Relaxed structures: I4/mmm In(101) on Pm-3m LaB6(111)

13 cells of In(101) on 4 of LaB6(111), with [35-3] along [10-1]; the film is strained by −1.6% and −2.2% in the plane and +3.3% along its normal. The learned potential PET-MAD placed the film on the substrate, for up to three pairs of terminations. DFT then relaxed up to 6 Å on each side of the interface, with the rest of the substrate held and the rest of the film rigid, and the same atoms of each slab alone.

The interface (B120In65La20), relaxed in r2SCAN+rVV10:
205
Lattice="11.7318 0 0 -5.8659 10.16 0 0 0 38.4" pbc="T T F"
B 0.809 0.465 7.284
B 5.06 0.463 7.289
B 6.675 0.465 7.284
B 10.926 0.463 7.289
B 2.936 4.149 7.286
B 8.802 4.149 7.286
B -2.124 5.545 7.284
B 2.127 5.543 7.289
B 3.742 5.545 7.284
B 7.993 5.543 7.289
B 0.003 9.229 7.286
B 5.869 9.229 7.286
La -0.007 3.385 7.695
La 5.859 3.385 7.695
La -2.94 8.465 7.695
La 2.926 8.465 7.695
B 2.072 1.197 8.016
B 3.797 1.196 8.016
B 7.938 1.197 8.016
B 9.663 1.196 8.016
B 2.934 2.686 8.011
B 8.8 2.686 8.011
B -0.861 6.277 8.016
B 0.864 6.276 8.016
B 5.005 6.277 8.016
B 6.73 6.276 8.016
B 0.001 7.766 8.011
B 5.867 7.766 8.011
B 2.933 0.692 9.498
B 8.799 0.692 9.498
B 2.064 2.196 9.495
B 3.801 2.195 9.497
B 7.93 2.196 9.495
B 9.666 2.195 9.497
B 0 5.772 9.498
B 5.866 5.772 9.498
B -0.869 7.276 9.495
B 0.868 7.275 9.497
B 4.997 7.276 9.495
B 6.733 7.275 9.497
La -2.93 5.074 10.052
La 2.936 5.074 10.052
La -5.863 10.154 10.052
La 0.003 10.154 10.052
B -0.881 2.88 10.472
B 0.879 2.88 10.471
B 4.985 2.88 10.472
B 6.745 2.88 10.471
B -0.002 4.404 10.473
B 5.864 4.404 10.473
B -3.814 7.96 10.472
B -2.054 7.96 10.471
B 2.052 7.96 10.472
B 3.812 7.96 10.471
B -2.935 9.484 10.473
B 2.931 9.484 10.473
B 0 2.37 11.916
B 5.866 2.37 11.916
B -0.881 3.895 11.916
B 0.881 3.895 11.916
B 4.985 3.895 11.916
B 6.746 3.895 11.916
B -2.933 7.45 11.916
B 2.933 7.45 11.916
B -3.814 8.975 11.916
B -2.052 8.975 11.916
B 2.052 8.975 11.916
B 3.813 8.975 11.916
La 2.933 1.693 12.395
La 8.799 1.693 12.395
La 0 6.773 12.395
La 5.866 6.773 12.395
B -0.001 1.016 12.886
B 5.867 1.012 12.88
B -2.05 4.573 12.886
B 2.051 4.574 12.887
B 3.809 4.574 12.883
B 7.924 4.571 12.881
B -2.929 6.097 12.886
B 2.931 6.098 12.885
B -0.879 9.649 12.885
B 0.881 9.648 12.888
B -4.986 9.654 12.887
B 4.987 9.652 12.886
B 0.881 0.511 14.321
B 4.986 0.506 14.315
B 6.748 0.508 14.317
B 10.851 0.505 14.322
B 2.938 4.065 14.318
B 8.804 4.06 14.318
B -2.047 5.588 14.324
B 2.05 5.59 14.323
B 3.815 5.591 14.316
B 7.921 5.583 14.315
B 0.002 9.137 14.324
B 5.872 9.143 14.321
La 0.001 3.375 14.823
La 5.869 3.38 14.783
La -2.926 8.468 14.835
La 2.944 8.456 14.828
B 2.055 1.196 15.283
B 3.816 1.191 15.283
B 7.914 1.194 15.287
B 9.675 1.176 15.292
B 2.947 2.71 15.283
B 8.797 2.705 15.289
B -0.876 6.261 15.308
B 0.883 6.264 15.31
B 4.994 6.262 15.28
B 6.746 6.254 15.281
B -0.001 7.786 15.308
B 5.879 7.785 15.281
B 2.932 0.678 16.726
B 8.79 0.668 16.733
B 2.058 2.211 16.728
B 9.679 2.19 16.738
B 5.872 5.758 16.742
B 4.998 7.284 16.726
B 6.761 7.27 16.727
B 3.812 2.198 16.75
B 7.923 2.196 16.753
B -0.003 5.758 16.771
B -0.875 7.285 16.767
B 0.885 7.269 16.77
La 5.857 0.005 17.096
La 2.94 5.089 17.111
La 8.802 5.068 17.099
La 5.866 10.149 17.195
B -0.833 2.869 17.637
B 0.835 2.903 17.606
B 5.039 2.896 17.617
B 6.706 2.919 17.612
B -0.036 4.345 17.646
B 5.854 4.344 17.597
B 2.123 7.947 17.645
B -3.768 7.978 17.618
B 3.803 8.005 17.625
B -2.978 9.447 17.628
B 2.921 9.424 17.612
B -2.08 8.014 17.655
In 5.002 7.427 19.747
In 2.676 0.544 19.779
In 9.819 2.141 19.816
In 1.504 3.437 19.891
In -3.652 7.059 19.898
In 2.074 9.798 19.897
In -0.903 8.442 20.033
In 5.53 1.62 20.096
In 7.486 4.049 20.088
In -1.014 5.247 20.102
In 1.794 6.703 20.094
In 4.395 4.489 20.154
In 5.758 10.115 20.754
In 4.006 2.735 22.839
In 0.818 3.426 22.847
In -2.293 4.301 22.831
In 6.308 5.059 22.841
In 2.23 8.951 22.794
In 7.102 1.909 22.857
In 2.99 5.817 22.916
In -0.088 6.615 22.897
In -3.29 7.454 22.868
In -0.949 9.678 22.868
In 1.903 0.381 22.958
In 10.183 1.269 23.025
In 5.262 8.04 22.987
In 6.502 0.049 25.625
In 3.344 0.831 25.625
In 0.185 1.612 25.625
In 8.758 2.394 25.625
In 5.6 3.175 25.625
In 2.441 3.957 25.625
In -0.717 4.738 25.625
In 7.856 5.52 25.625
In 4.697 6.301 25.625
In 1.539 7.083 25.625
In -1.62 7.864 25.625
In -4.778 8.646 25.625
In 3.795 9.428 25.625
In 8.324 0.55 28.363
In 5.165 1.331 28.363
In 2.006 2.113 28.363
In -1.152 2.894 28.363
In 7.421 3.676 28.363
In 4.263 4.457 28.363
In 1.104 5.239 28.363
In -2.054 6.02 28.363
In 6.519 6.802 28.363
In 3.36 7.583 28.363
In 0.202 8.365 28.363
In -2.957 9.147 28.363
In 5.616 9.928 28.363
In 1.569 0.284 31.126
In 10.143 1.065 31.126
In 6.984 1.847 31.126
In 3.825 2.628 31.126
In 0.667 3.41 31.126
In 9.24 4.191 31.126
In 6.082 4.973 31.126
In 2.923 5.755 31.126
In -0.236 6.536 31.126
In -3.394 7.318 31.126
In 5.179 8.099 31.126
In 2.02 8.881 31.126
In -1.138 9.662 31.126

The strained slab of I4/mmm In(101) alone (In65), relaxed in r2SCAN+rVV10:
65
Lattice="11.7318 0 0 -5.8659 10.16 0 0 0 24" pbc="T T F"
In 8.414 0.731 6.514
In 5.256 1.513 6.514
In 2.097 2.294 6.514
In -1.062 3.076 6.514
In 7.512 3.857 6.514
In 4.353 4.639 6.514
In 1.195 5.42 6.514
In -1.964 6.202 6.514
In 6.609 6.984 6.514
In 3.451 7.765 6.514
In 0.292 8.547 6.514
In -2.867 9.328 6.514
In 5.707 10.11 6.514
In 1.686 0.396 9.278
In 10.259 1.177 9.278
In 7.101 1.959 9.278
In 3.942 2.741 9.278
In 0.784 3.522 9.278
In -2.375 4.304 9.278
In 6.198 5.085 9.278
In 3.04 5.867 9.278
In -0.119 6.648 9.278
In -3.277 7.43 9.278
In 5.296 8.211 9.278
In 2.137 8.993 9.278
In -1.021 9.774 9.278
In 6.596 0.149 11.983
In 3.437 0.93 11.983
In 0.279 1.712 11.983
In 8.852 2.493 11.983
In 5.693 3.275 11.983
In 2.535 4.056 11.983
In -0.624 4.838 11.983
In 7.949 5.619 11.983
In 4.791 6.401 11.983
In 1.632 7.183 11.983
In -1.526 7.964 11.983
In -4.685 8.746 11.983
In 3.888 9.527 11.983
In 8.417 0.649 14.722
In 5.258 1.431 14.722
In 2.1 2.212 14.722
In -1.059 2.994 14.722
In 7.514 3.775 14.722
In 4.356 4.557 14.722
In 1.197 5.339 14.722
In -1.961 6.12 14.722
In 6.612 6.902 14.722
In 3.454 7.683 14.722
In 0.295 8.465 14.722
In -2.864 9.246 14.722
In 5.71 10.028 14.722
In 1.663 0.383 17.484
In 10.236 1.165 17.484
In 7.077 1.946 17.484
In 3.919 2.728 17.484
In 0.76 3.51 17.484
In -2.398 4.291 17.484
In 6.175 5.073 17.484
In 3.016 5.854 17.484
In -0.142 6.636 17.484
In -3.301 7.417 17.484
In 5.272 8.199 17.484
In 2.114 8.98 17.484
In -1.045 9.762 17.484
